Relaxed point defects in Bi3In5Se12 (Ia-3d)

Each is one defect in a periodic cell, named by the atoms that it adds and removes. Nearby atoms may have rearranged, and its site needn't be the most stable one. Unless it was free, the lattice is the bulk crystal's, which may come from another functional.

Fe in place of one In atom (Bi12FeIn19Se48, charge +1, atomic moments summing to 3.6 μB), relaxed in r2SCAN:
80
Lattice="8.2782 8.2782 -8.2782 8.2782 8.2782 8.2782 8.2782 -8.2782 -8.2782" pbc="T T T"
Se 16.298 1.285 -13.981
In 14.698 0.132 -12.334
In 20.775 4.238 -12.247
Se 18.217 3.278 -11.793
Se 12.849 1.644 -11.336
In 16.349 4.225 -10.219
Se 11.375 4.649 -9.88
Se 10.732 -0.476 -9.318
Se 9.391 -5.619 -8.844
Se 15.345 2.439 -8.661
Se 17.401 5.813 -8.528
In 12.25 -2.272 -8.262
Bi 12.324 2.154 -8.285
In 12.407 6.426 -8.302
In 8.353 -8.049 -8.175
In 16.416 8.294 -8.193
Se 9.23 2.391 -8.129
Bi 21.204 6.213 -7.954
Se 14.001 -0.564 -7.393
Se 10.859 8.094 -7.149
Se 18.877 8.495 -7.024
Se 13.279 4.527 -6.763
Se 19.678 3.84 -6.678
Se 11.484 -4.008 -6.521
In 8.345 3.848 -6.221
Bi 16.17 4.355 -6.235
Bi 8.534 -4.059 -5.952
Se 16.877 1.006 -5.882
Se 8.752 -1.03 -5.845
Se 15.437 7.12 -5.832
Se 12.081 1.631 -5.328
Se 21.278 6.725 -5.077
Bi 14.433 -0.234 -4.61
Se 12.97 9.872 -4.643
Se 6.61 3.053 -4.509
Se 9.924 4.965 -4.533
Bi 6.379 0.16 -4.338
Se 18.158 11.371 -4.344
In 10.464 -0.041 -4.231
In 20.538 4.166 -4.186
In 12.439 4.107 -4.147
In 20.655 12.423 -4.116
Se 18.072 5.368 -3.972
Fe 14.36 8.102 -4.05
Bi 18.819 8.298 -3.987
Se 6.63 -3.112 -3.823
Se 14.89 3.115 -3.771
Bi 10.57 8.557 -3.78
Se 3.66 1.592 -3.324
Se 12.164 -1.547 -3.082
Se 12.774 6.635 -3.143
Se 16.081 9.028 -2.81
Se 8.8 0.968 -2.526
Se 8.032 7.189 -2.496
Bi 8.642 3.818 -2.155
In 16.508 4.332 -2.184
Bi 16.693 12.774 -2.04
Se 5.068 4.496 -1.743
Se 11.45 3.568 -1.586
Se 13.696 12.138 -1.549
Se 5.785 -0.336 -1.257
Se 10.861 8.791 -0.974
Se 14.078 0.383 -0.812
Bi 3.942 2.054 -0.512
Se 15.436 5.673 -0.296
In 16.42 8.14 -0.233
In 8.301 8.28 -0.083
In 12.568 10.461 0.054
In 12.255 1.864 0.224
Bi 12.254 5.946 0.285
Se 7.213 2.493 0.374
Se 9.39 5.723 0.384
Se 15.752 14.128 0.602
Se 14.082 8.639 1.044
Se 13.314 3.688 1.674
In 8.394 4.013 2.05
Se 12.022 6.635 3.119
Se 6.745 5.187 3.676
In 10.199 8.175 4.045
Se 8.574 7.353 5.855

Fe in place of one In atom (Bi12FeIn19Se48, charge +3, atomic moments summing to 2.1 μB), loosely relaxed in r2SCAN:
80
Lattice="8.2782 8.2782 -8.2782 8.2782 8.2782 8.2782 8.2782 -8.2782 -8.2782" pbc="T T T"
Se 16.33 0.887 -14.255
In 14.628 -0.091 -12.597
In 12.388 4.126 -12.362
Se 18.227 3.023 -11.999
Se 12.974 1.579 -11.475
In 16.672 4.073 -10.25
Se 11.37 4.24 -9.899
Se 10.71 -0.201 -9.302
Se 8.958 -5.913 -8.679
Bi 12.732 1.995 -8.633
Se 15.635 2.41 -8.557
Se 17.652 5.767 -8.596
In 12.546 5.978 -8.472
Se 10.455 7.739 -8.267
In 12.199 -1.969 -8.23
In 8.302 0.076 -8.04
Bi 20.745 6.124 -7.881
Se 9.075 2.642 -7.847
Se 19.122 8.715 -7.252
Se 14.062 -0.449 -7.23
Se 11.28 -3.849 -6.762
Se 19.737 3.714 -6.632
Se 13.501 4.625 -6.57
Bi 8.075 -4.287 -6.49
In 8.171 4.419 -6.218
Bi 16.411 4.336 -6.107
Se 16.193 7.337 -5.797
Se 8.646 -1.206 -5.73
Se 16.97 1.085 -5.53
Se 11.818 1.67 -5.291
Se 12.602 9.783 -5.35
Se 20.986 6.66 -5.095
Se 9.977 5.347 -4.598
Se 18.185 11.329 -4.595
Se 6.687 3.327 -4.466
Bi 14.027 0.072 -4.448
Bi 18.513 8.479 -4.323
In 14.394 8.353 -4.244
In 10.248 -0.028 -4.111
In 12.335 4.113 -4.092
In 20.647 4.122 -4.094
Bi 6.257 -0.421 -3.912
Se 14.81 3.116 -3.887
Se 18.15 5.184 -3.725
Se 6.652 -3.214 -3.608
Bi 10.421 8.401 -3.639
Se 12.04 -1.609 -3.175
Se 3.913 1.717 -3.021
Se 12.866 6.664 -3.014
Se 8.583 1.07 -2.522
Se 16.1 9.228 -2.496
Se 7.854 7.325 -2.396
Bi 8.227 4.468 -2.343
In 16.448 4.059 -2.178
Bi 16.263 11.985 -2.015
Se 13.452 12.021 -1.665
Se 11.415 3.748 -1.596
Se 5.201 4.77 -1.608
Se 14.218 0.367 -1.149
Se 5.758 -0.407 -0.993
Se 10.827 8.664 -0.866
Se 15.567 5.77 -0.442
In 8.373 -0.023 -0.108
In 12.571 2.042 -0.069
Bi 4.502 2.385 -0.128
Bi 12.622 6.152 -0.113
Fe 16.297 0.116 0.006
In 12.605 10.327 0.057
Se 7.268 2.503 0.355
Se 9.428 5.766 0.43
In 8.434 8.207 0.371
Se 15.421 14.334 0.371
Se 14.048 8.54 1.126
Se 13.486 3.726 1.674
In 8.218 4.207 2.06
Se 12.02 6.622 3.277
Se 6.654 5.22 3.816
In 4.14 4.132 4.001
In 10.439 8.395 4.307
Se 9.228 7.204 6.376

Fe in place of one In atom (Bi12FeIn19Se48, charge +2, atomic moments summing to 2.9 μB), loosely relaxed in r2SCAN:
80
Lattice="8.2782 8.2782 -8.2782 8.2782 8.2782 8.2782 8.2782 -8.2782 -8.2782" pbc="T T T"
Se 16.305 0.9 -14.123
In 14.483 -0.051 -12.588
In 12.416 4.123 -12.4
Se 18.245 3.029 -11.969
Se 12.898 1.613 -11.444
In 16.692 4.061 -10.207
Se 11.328 4.242 -9.967
Se 10.739 -0.188 -9.248
Se 8.88 -5.958 -8.607
Se 15.63 2.38 -8.548
Se 17.7 5.72 -8.544
Bi 12.598 2.077 -8.412
In 12.362 5.967 -8.384
In 16.544 8.147 -8.337
In 12.213 -1.953 -8.15
Bi 20.737 6.343 -8.164
Se 10.502 7.788 -8.192
In 8.35 0.147 -8.049
Se 9.136 2.726 -7.774
Se 19.094 8.791 -7.35
Se 14.035 -0.382 -7.158
Se 11.284 -3.864 -6.744
Se 19.756 3.632 -6.636
Se 13.464 4.521 -6.648
Bi 8.112 -4.345 -6.365
In 8.162 4.518 -6.174
Bi 16.92 3.834 -6.083
Se 8.598 -1.218 -5.757
Se 16.264 7.329 -5.765
Se 17.022 0.95 -5.496
Se 12.644 9.798 -5.359
Se 11.737 1.629 -5.246
Se 20.931 6.658 -5.223
Se 18.153 11.406 -4.707
Se 9.973 5.424 -4.561
Se 6.706 3.334 -4.465
Bi 18.572 8.601 -4.495
Bi 13.969 0.119 -4.337
In 14.511 8.446 -4.271
In 12.338 4.169 -4.212
In 10.17 -0.097 -4.087
In 4.164 4.156 -4.12
Se 14.767 3.031 -3.914
Bi 6.265 -0.437 -3.849
Se 18.158 5.003 -3.707
Bi 10.348 8.375 -3.693
Se 6.69 -3.246 -3.589
Se 11.959 -1.673 -3.143
Se 12.976 6.707 -3.103
Se 4.011 1.713 -3.023
Se 8.567 1.016 -2.466
Se 16.181 9.303 -2.476
Se 7.79 7.373 -2.426
In 16.393 3.93 -2.173
Bi 8.142 4.531 -2.193
Bi 16.406 12.035 -2.019
Se 11.408 3.858 -1.689
Se 5.186 4.807 -1.591
Se 13.511 12.053 -1.647
Se 14.039 0.352 -1.121
Se 5.735 -0.516 -0.965
Se 10.819 8.589 -0.912
Se 15.685 5.771 -0.486
Bi 12.866 6.203 -0.281
In 12.514 2.172 -0.137
Bi 4.479 2.3 -0.143
In 12.563 10.299 -0.058
Fe 16.152 0.146 0.106
Se 7.242 2.498 0.302
In 8.374 8.204 0.287
Se 9.332 5.763 0.403
Se 15.404 14.396 0.391
Se 14.086 8.586 1.045
Se 13.525 3.742 1.65
In 8.088 4.237 2.017
Se 12.074 6.616 3.222
Se 6.639 5.247 3.845
In 4.163 4.096 4.027
In 10.549 8.332 4.386
Se 9.255 7.264 6.407

Fe in place of one In atom (Bi12FeIn19Se48, charge -1, atomic moments summing to 3.7 μB), relaxed in r2SCAN:
80
Lattice="8.2782 8.2782 -8.2782 8.2782 8.2782 8.2782 8.2782 -8.2782 -8.2782" pbc="T T T"
Se 16.224 1.024 -14.097
In 14.647 -0.18 -12.495
In 12.465 4.075 -12.375
Se 18.218 3.159 -12.101
Se 13.014 1.556 -11.453
In 16.584 4.287 -10.497
Se 11.435 4.454 -9.94
Se 10.709 -0.272 -9.47
Se 15.653 2.533 -8.819
Bi 12.822 2.046 -8.668
Se 17.568 5.769 -8.667
Se 9.469 -5.755 -8.601
In 12.404 -1.927 -8.501
In 12.594 6.084 -8.351
Bi 20.808 6.167 -8.141
Se 9.198 2.453 -7.981
Se 14.046 -0.337 -7.355
Se 10.854 7.741 -7.357
Se 19.005 8.644 -7.231
Se 11.515 -3.596 -6.702
Se 13.571 4.415 -6.66
Se 19.641 3.754 -6.648
In 8.104 4.096 -6.364
Bi 16.509 4.229 -6.337
Bi 8.636 -3.847 -6.223
Se 8.855 -0.994 -5.75
Se 16.811 1.16 -5.794
Se 15.999 7.269 -5.808
Se 21.07 6.627 -5.197
Se 12.842 9.904 -5.239
Se 12.089 1.649 -5.093
Se 9.854 5.093 -4.72
Bi 10.546 7.982 -4.557
Se 6.643 3.11 -4.517
Se 18.19 11.199 -4.431
Fe 14.343 8.216 -4.34
In 20.679 4.14 -4.157
Bi 18.228 8.214 -4.171
Bi 6.226 0.047 -4.057
In 12.404 4.141 -4.134
In 12.442 12.372 -4.107
In 10.491 -0.022 -3.989
Se 6.643 -2.98 -3.883
Bi 14.46 0.346 -3.755
Se 18.152 5.197 -3.795
Se 14.942 3.182 -3.603
Se 12.801 6.684 -3.36
Se 3.769 1.659 -3.126
Se 12.125 -1.702 -2.956
Se 15.838 9.124 -2.623
Se 8.691 1.048 -2.506
Se 8.025 7.138 -2.489
Bi 8.301 4.245 -2.186
Bi 16.235 11.925 -2.129
In 16.674 4.183 -1.962
Se 5.183 4.549 -1.681
Se 11.273 3.925 -1.65
Se 13.393 11.84 -1.554
Se 5.784 -0.358 -1.066
Se 13.952 0.549 -0.923
Se 10.785 8.544 -0.95
Se 15.53 5.767 -0.315
In 8.272 0.002 -0.017
In 16.537 0.072 0.001
In 12.172 2.198 0.023
In 8.298 8.225 0.047
In 16.531 8.234 -0.023
Bi 4.232 2.193 0.158
In 12.381 10.188 0.169
Se 7.219 2.516 0.341
Se 15.428 14.089 0.259
Bi 12.081 6.208 0.457
Se 9.237 5.687 0.568
Se 14.075 8.561 1.206
Se 13.342 3.767 1.675
In 8.209 3.949 2.21
Se 11.858 6.657 3.269
Se 6.63 5.109 3.83
In 10.213 8.472 4.155
Se 8.602 7.369 5.812

Fe in place of one In atom (Bi12FeIn19Se48, charge -3, atomic moments summing to 2.2 μB), loosely relaxed in r2SCAN:
80
Lattice="8.2782 8.2782 -8.2782 8.2782 8.2782 8.2782 8.2782 -8.2782 -8.2782" pbc="T T T"
Se 16.211 1.076 -14.068
In 14.578 -0.013 -12.423
In 12.466 4.187 -12.317
Se 18.188 3.089 -12.016
Se 12.914 1.651 -11.377
In 16.548 4.13 -10.341
Se 11.384 4.473 -9.87
Se 10.802 -0.343 -9.372
Se 9.334 -5.716 -8.664
Se 15.566 2.463 -8.642
Se 17.526 5.755 -8.612
Bi 12.698 1.961 -8.507
In 12.397 -2.081 -8.363
In 12.455 6.201 -8.322
In 8.339 -0.038 -8.229
Bi 20.998 6.273 -8.049
Se 9.209 2.512 -7.935
Se 14.026 -0.413 -7.283
Se 10.775 7.856 -7.238
Se 19.048 8.659 -7.205
Se 11.396 -3.761 -6.689
Se 19.682 3.784 -6.686
Se 13.519 4.596 -6.612
Bi 8.152 -4.172 -6.228
In 8.235 4.148 -6.211
Bi 16.384 4.574 -6.195
Se 8.714 -1.097 -5.781
Se 16.893 0.999 -5.776
Se 16.009 7.417 -5.735
Se 12.013 1.643 -5.25
Se 21.168 6.63 -5.19
Se 12.872 9.881 -5.068
Se 9.908 5.181 -4.555
Se 6.658 3.069 -4.518
Se 18.217 11.311 -4.533
In 12.354 -4.067 -4.153
Bi 10.575 8.237 -4.21
Bi 18.359 8.355 -4.25
Bi 5.96 -0.022 -4.124
In 10.38 -0.008 -4.129
Bi 14.621 0.004 -4.137
In 12.371 4.055 -4.118
Fe 14.424 8.282 -4.138
Se 18.214 5.264 -3.769
Se 6.68 -3.05 -3.745
Se 14.911 3.068 -3.747
Se 12.878 6.662 -3.226
Se 3.725 1.635 -3.136
Se 12.033 -1.648 -3.027
Se 16.037 9.139 -2.565
Se 8.702 1.083 -2.496
Se 7.926 7.186 -2.484
In 16.573 4.138 -2.124
Bi 8.125 4.216 -2.077
Bi 16.346 11.945 -2.069
Se 5.184 4.517 -1.701
Se 13.498 11.939 -1.65
Se 11.383 3.778 -1.593
Se 5.763 -0.347 -1.06
Se 10.786 8.683 -1.071
Se 14.003 0.425 -0.983
Se 15.5 5.77 -0.441
Bi 12.493 6.298 -0.368
In 8.3 -0.001 -0.069
In 16.54 0.116 -0.039
In 8.285 8.178 0.039
In 12.401 2.122 0.094
In 12.455 10.31 0.059
Bi 4.24 2.029 0.366
Se 7.193 2.495 0.424
Se 9.319 5.714 0.394
Se 15.552 14.094 0.357
Se 14.065 8.597 1.056
Se 13.487 3.779 1.713
In 8.251 4.13 2.107
Se 11.996 6.64 3.154
Se 6.615 5.188 3.755
In 12.429 12.375 4.061
In 10.298 8.283 4.151
Se 8.6 7.289 5.782

Fe in place of one In atom (Bi12FeIn19Se48, charge -2, atomic moments summing to 2.9 μB), relaxed in r2SCAN:
80
Lattice="8.2782 8.2782 -8.2782 8.2782 8.2782 8.2782 8.2782 -8.2782 -8.2782" pbc="T T T"
Se 16.194 1.09 -14.109
In 14.666 -0.16 -12.502
In 12.417 -4.133 -12.418
In 12.473 4.044 -12.368
Se 18.199 3.19 -12.106
Se 12.957 1.513 -11.464
In 16.548 4.27 -10.486
Se 11.475 4.46 -9.923
Se 10.688 -0.302 -9.455
Se 15.638 2.481 -8.856
Bi 12.863 2.069 -8.659
Se 17.556 5.756 -8.675
Se 9.485 -5.73 -8.615
In 12.415 -1.942 -8.516
In 12.592 6.12 -8.331
In 16.565 8.265 -8.273
Bi 20.826 6.087 -8.126
Se 9.19 2.454 -7.995
Se 14.05 -0.363 -7.347
Se 10.815 7.733 -7.346
Se 18.998 8.635 -7.193
Se 11.529 -3.6 -6.702
Se 13.574 4.406 -6.689
Se 19.667 3.764 -6.633
In 8.083 4.111 -6.398
Bi 16.458 4.412 -6.25
Bi 8.642 -3.845 -6.193
Se 8.86 -0.994 -5.777
Se 16.826 1.144 -5.813
Se 15.992 7.249 -5.774
Se 21.081 6.628 -5.172
Se 12.837 9.924 -5.176
Se 12.091 1.642 -5.106
Se 9.844 5.059 -4.74
Se 6.65 3.102 -4.539
Bi 10.611 7.957 -4.548
Se 18.189 11.211 -4.395
Fe 14.353 8.23 -4.342
Bi 6.123 0.042 -4.087
In 12.435 4.106 -4.112
Bi 18.268 8.189 -4.098
In 12.438 12.408 -4.101
In 10.472 -0.012 -4.002
Se 6.64 -3.001 -3.901
Bi 14.508 0.294 -3.828
Se 18.168 5.203 -3.753
Se 14.98 3.173 -3.638
Se 12.829 6.646 -3.437
Se 3.761 1.642 -3.157
Se 12.127 -1.681 -2.975
Se 15.823 9.14 -2.645
Se 8.693 1.058 -2.489
Se 8.014 7.113 -2.489
Bi 8.33 4.213 -2.32
Bi 16.275 11.932 -2.133
In 16.637 4.195 -1.946
Se 5.197 4.516 -1.671
Se 11.285 3.931 -1.63
Se 13.394 11.864 -1.543
Se 5.793 -0.345 -1.059
Se 13.939 0.559 -0.989
Se 10.791 8.553 -0.987
Se 15.468 5.779 -0.321
In 16.484 8.242 -0.064
In 16.478 0.17 -0.017
In 12.152 2.158 0.01
In 8.313 8.207 0.045
In 12.362 10.199 0.158
Bi 4.299 2.188 0.26
Se 15.41 14.141 0.283
Se 7.226 2.497 0.392
Bi 12.081 6.164 0.45
Se 9.263 5.687 0.591
Se 14.063 8.592 1.22
Se 13.303 3.75 1.66
In 8.224 3.968 2.231
Se 11.892 6.649 3.295
Se 6.636 5.147 3.818
In 10.201 8.446 4.131
Se 8.608 7.376 5.827

Fe in place of one In atom (Bi12FeIn19Se48, atomic moments summing to 4.4 μB), relaxed in r2SCAN:
80
Lattice="8.2782 8.2782 -8.2782 8.2782 8.2782 8.2782 8.2782 -8.2782 -8.2782" pbc="T T T"
Se 16.253 1.046 -14.084
In 14.619 -0.147 -12.517
In 12.457 4.033 -12.314
Se 18.224 3.189 -12.079
Se 12.98 1.532 -11.401
In 16.666 4.324 -10.39
Se 11.416 4.396 -9.886
Se 10.661 -0.215 -9.435
Se 15.733 2.454 -8.83
Se 9.432 -5.74 -8.644
Bi 12.866 2.04 -8.585
Se 17.563 5.829 -8.537
In 12.318 -1.878 -8.444
In 12.552 6.07 -8.322
In 8.264 -8.24 -8.247
Bi 20.707 6.227 -8.147
Se 9.119 2.471 -7.969
Se 14.096 -0.379 -7.367
Se 10.835 7.749 -7.326
Se 18.979 8.738 -7.235
Se 11.465 -3.607 -6.684
Se 19.64 3.677 -6.657
Se 13.645 4.402 -6.695
Bi 16.667 3.884 -6.272
In 8.064 4.114 -6.334
Bi 8.604 -3.899 -6.204
Se 16.878 1.002 -5.82
Se 15.968 7.442 -5.769
Se 8.79 -1.04 -5.72
Se 12.112 1.585 -5.155
Se 21.007 6.674 -5.225
Se 12.816 9.914 -5.245
Se 9.927 5.043 -4.74
Se 6.616 3.159 -4.471
Bi 10.586 8.005 -4.535
Se 18.127 11.251 -4.407
Fe 14.359 8.387 -4.325
In 12.494 4.078 -4.218
Bi 18.227 8.346 -4.226
In 20.649 4.207 -4.15
In 12.427 12.408 -4.107
Bi 6.196 -0.126 -3.973
In 10.462 -0.012 -4.037
Se 18.107 5.221 -3.869
Se 6.663 -3.052 -3.793
Bi 14.422 0.218 -3.744
Se 14.989 3.075 -3.653
Se 12.923 6.707 -3.52
Se 3.768 1.698 -3.109
Se 12.096 -1.669 -2.953
Se 7.996 7.063 -2.564
Se 15.819 9.179 -2.581
Se 8.709 1.071 -2.516
Bi 8.445 4.164 -2.329
Bi 16.177 12.014 -2.068
In 16.643 4.209 -2.016
Se 11.422 4.02 -1.698
Se 5.085 4.618 -1.669
Se 13.351 11.902 -1.547
Se 5.763 -0.38 -1.078
Se 10.837 8.456 -1.057
Se 13.96 0.548 -0.923
Se 15.502 5.766 -0.337
Bi 4.136 2.328 -0.125
In 8.335 8.109 -0.053
In 8.233 0.081 -0.001
In 12.21 2.251 -0.006
In 16.507 8.227 0.035
In 12.369 10.144 0.078
Se 7.17 2.57 0.264
Se 15.371 14.106 0.302
Bi 12.207 6.218 0.524
Se 9.358 5.67 0.593
Se 14.054 8.593 1.245
Se 13.365 3.761 1.726
In 8.179 3.969 2.154
Se 11.93 6.648 3.364
Se 6.606 5.119 3.81
In 10.232 8.43 4.245
Se 8.595 7.312 5.846

One interstitial H atom (Bi12HIn20Se48, charge +1), loosely relaxed in r2SCAN:
81
Lattice="8.2782 8.2782 -8.2782 8.2782 8.2782 8.2782 8.2782 -8.2782 -8.2782" pbc="T T T"
Se 16.184 1.153 -14.142
In 14.602 0.061 -12.463
Se 18.173 3.216 -11.986
Se 12.798 1.635 -11.481
In 16.531 4.152 -10.209
Se 11.38 4.431 -9.946
Se 10.777 -0.407 -9.379
Se 9.349 -5.721 -8.765
Se 15.443 2.412 -8.674
Bi 12.491 2.064 -8.549
Se 17.567 5.776 -8.54
In 12.303 6.219 -8.357
In 12.434 -1.996 -8.213
In 8.328 0.05 -8.209
Bi 21.039 6.023 -7.967
Se 9.361 2.484 -7.863
Se 10.79 7.914 -7.219
Se 14.059 -0.342 -7.113
Se 19.039 8.659 -7.134
Se 11.385 -3.768 -6.659
Se 19.942 3.72 -6.695
Se 13.296 4.514 -6.667
In 8.271 4.03 -6.158
Bi 16.145 4.507 -6.229
Bi 8.235 -4.168 -6.103
Se 17.26 1.147 -5.882
Se 8.632 -1.167 -5.814
Se 16.017 7.304 -5.771
Se 11.984 1.531 -5.108
Se 21.113 6.689 -5.107
Se 12.722 9.888 -5.085
Se 18.163 11.377 -4.63
Se 9.913 5.1 -4.487
Se 6.644 3.079 -4.43
In 10.238 -0.093 -4.159
Bi 18.701 8.266 -4.199
In 12.346 4.009 -4.086
In 4.161 4.139 -4.118
In 14.424 8.326 -4.012
Bi 6.079 -0.255 -3.88
Se 14.895 3.076 -3.857
Se 18.194 5.193 -3.93
Bi 10.397 8.578 -3.89
Bi 14.033 -0.002 -3.84
Se 6.661 -3.186 -3.729
Se 3.745 1.625 -3.092
Se 12.734 6.616 -3.117
Se 11.926 -1.699 -3.05
Se 8.688 1.05 -2.48
Se 7.882 7.169 -2.542
Se 16.207 9.336 -2.499
Bi 16.491 12.25 -2.342
Bi 8.348 4.063 -2.223
In 16.578 4.139 -2.229
Se 13.545 12.104 -1.68
Se 11.399 3.722 -1.571
Se 5.119 4.571 -1.606
Se 5.798 -0.49 -1.079
Se 10.721 8.812 -1.075
Se 14.088 0.448 -1.007
Se 15.56 5.787 -0.529
Bi 12.713 6.157 -0.258
Bi 3.975 2.264 -0.19
In 0.128 0.004 -0.054
In 12.614 10.302 -0.124
In 8.321 0.043 -0.017
In 8.17 8.133 -0.037
In 12.395 2.053 0.098
Se 7.124 2.432 0.359
Se 9.424 5.812 0.356
Se 15.545 14.092 0.54
Se 14.069 8.553 0.986
Se 13.482 3.81 1.639
In 8.266 4.134 1.888
H 10.198 10.076 1.871
Se 12.051 6.696 3.221
Se 6.699 5.111 3.692
In 4.218 4.143 4.071
In 12.346 4.187 4.092
In 10.287 8.198 4.314
Se 8.558 7.13 5.809

One interstitial H atom (Bi12HIn20Se48, charge -1), loosely relaxed in r2SCAN:
81
Lattice="8.2782 8.2782 -8.2782 8.2782 8.2782 8.2782 8.2782 -8.2782 -8.2782" pbc="T T T"
Se 16.239 0.642 -14.178
In 14.439 0.025 -12.424
H 15.227 2.693 -12.404
Se 18.235 3.026 -11.83
Se 12.734 1.661 -11.41
In 16.591 4.227 -10.257
Se 11.348 4.532 -9.891
Se 10.801 -0.403 -9.307
Se 9.294 -5.853 -8.736
Se 15.489 2.521 -8.667
Se 17.65 5.858 -8.609
In 12.528 6.23 -8.362
Bi 12.35 2.139 -8.327
Bi 20.62 6.186 -8.305
In 12.452 -2.074 -8.193
In 8.314 -0.035 -8.223
Se 9.327 2.515 -7.877
Se 10.835 7.878 -7.345
Se 14.068 -0.347 -7.21
Se 19.107 8.7 -7.228
Se 11.238 -3.748 -6.711
Se 19.667 3.746 -6.708
Se 13.479 4.552 -6.651
Bi 16.463 4.046 -6.155
In 8.303 4.228 -6.206
Se 16.988 1.093 -5.791
Se 16.161 7.276 -5.765
Se 8.623 -1.061 -5.738
Bi 7.82 -4.803 -5.519
Se 12.04 1.666 -5.227
Se 21.048 6.646 -5.212
Se 12.731 9.92 -5.219
Se 6.684 3.135 -4.544
Se 9.97 5.252 -4.533
Se 18.111 11.375 -4.521
In 12.349 -4.1 -4.309
Bi 14.43 -0.131 -4.183
In 10.314 0.071 -4.21
In 14.497 8.41 -4.171
In 12.423 4.119 -4.123
Bi 18.62 8.188 -4.143
Bi 6.383 -0.091 -4.043
Bi 10.304 8.163 -4.041
Se 14.939 3.099 -3.776
Se 18.213 5.176 -3.771
Se 6.557 -2.926 -3.519
Se 11.987 -1.609 -3.166
Se 3.783 1.697 -3.087
Se 12.863 6.675 -3.133
Se 8.703 1.099 -2.489
Se 7.857 7.282 -2.502
Se 16.186 9.329 -2.469
In 16.565 4.154 -2.071
Bi 16.439 12.289 -2.046
Bi 8.075 4.184 -1.914
Se 5.195 4.607 -1.673
Se 13.415 12.064 -1.733
Se 11.428 3.783 -1.63
Se 14.092 0.364 -1.112
Se 10.801 8.637 -1.07
Se 5.827 -0.283 -1.022
Se 15.514 5.788 -0.413
Bi 12.706 6.302 -0.242
Bi 3.855 2.089 -0.071
In 12.448 10.363 -0.082
In 8.321 0.093 0.031
In 12.485 2.068 -0.049
In 8.301 8.3 0.016
Se 9.304 5.806 0.346
Se 15.507 14.02 0.308
Se 7.218 2.565 0.402
Se 14.062 8.683 0.972
Se 13.403 3.734 1.698
In 8.289 4.216 2.051
Se 12.098 6.692 3.062
Se 6.584 5.186 3.724
In 12.261 4.224 4.125
In 10.427 8.326 4.113
In 12.463 12.408 4.061
Se 8.709 7.124 5.602
In 8.396 8.18 8.018

One interstitial H atom (Bi12HIn20Se48, atomic moments summing to 0.6 μB), loosely relaxed in r2SCAN:
81
Lattice="8.2782 8.2782 -8.2782 8.2782 8.2782 8.2782 8.2782 -8.2782 -8.2782" pbc="T T T"
Se 16.229 0.672 -14.186
In 14.432 0.011 -12.434
H 15.166 2.726 -12.397
Se 18.235 3.028 -11.819
Se 12.78 1.684 -11.403
In 16.593 4.224 -10.244
Se 11.327 4.527 -9.891
Se 10.809 -0.38 -9.321
Se 9.321 -5.845 -8.759
Se 15.499 2.511 -8.654
Se 17.651 5.854 -8.589
In 12.495 6.23 -8.356
Bi 12.383 2.149 -8.306
Bi 20.619 6.182 -8.277
In 12.436 -2.064 -8.215
In 8.327 -0.029 -8.23
Se 9.334 2.513 -7.874
Se 10.833 7.908 -7.341
Se 14.062 -0.353 -7.213
Se 19.107 8.71 -7.233
Se 11.244 -3.761 -6.724
Se 19.655 3.721 -6.703
Se 13.482 4.563 -6.652
In 8.303 4.212 -6.209
Bi 16.498 4.017 -6.149
Se 16.991 1.07 -5.78
Se 16.158 7.285 -5.767
Se 8.625 -1.078 -5.747
Bi 7.831 -4.759 -5.528
Se 12.045 1.653 -5.228
Se 21.042 6.64 -5.224
Se 12.715 9.925 -5.21
Se 6.677 3.127 -4.542
Se 9.963 5.241 -4.53
Se 18.108 11.36 -4.531
In 12.348 -4.088 -4.293
Bi 14.456 -0.113 -4.186
In 10.32 0.053 -4.209
Bi 18.587 8.223 -4.19
In 14.498 8.423 -4.175
Bi 6.385 -0.046 -4.073
In 12.423 4.114 -4.14
Bi 10.303 8.165 -3.993
Se 14.937 3.081 -3.776
Se 18.209 5.187 -3.79
Se 6.547 -2.917 -3.491
Se 11.998 -1.611 -3.155
Se 12.862 6.679 -3.152
Se 3.777 1.708 -3.064
Se 8.708 1.098 -2.492
Se 7.846 7.261 -2.502
Se 16.189 9.332 -2.47
In 16.563 4.166 -2.092
Bi 16.443 12.295 -2.063
Bi 8.086 4.182 -1.946
Se 5.193 4.609 -1.679
Se 13.417 12.064 -1.725
Se 11.429 3.78 -1.642
Se 5.84 -0.331 -1.052
Se 14.085 0.364 -1.1
Se 10.791 8.634 -1.063
Se 15.524 5.777 -0.41
Bi 12.687 6.268 -0.26
In 12.458 10.351 -0.076
In 8.324 0.085 0.026
Bi 3.924 2.119 -0.033
In 12.492 2.08 -0.042
In 8.291 8.278 0.021
Se 9.317 5.789 0.347
Se 15.494 14.023 0.326
Se 7.199 2.545 0.385
Se 14.068 8.66 0.973
Se 13.389 3.768 1.693
In 8.274 4.196 2.039
Se 12.103 6.7 3.07
Se 6.596 5.173 3.732
In 12.252 4.231 4.132
In 10.434 8.322 4.133
In 12.452 12.41 4.061
Se 8.704 7.131 5.609
In 8.38 8.17 8.037
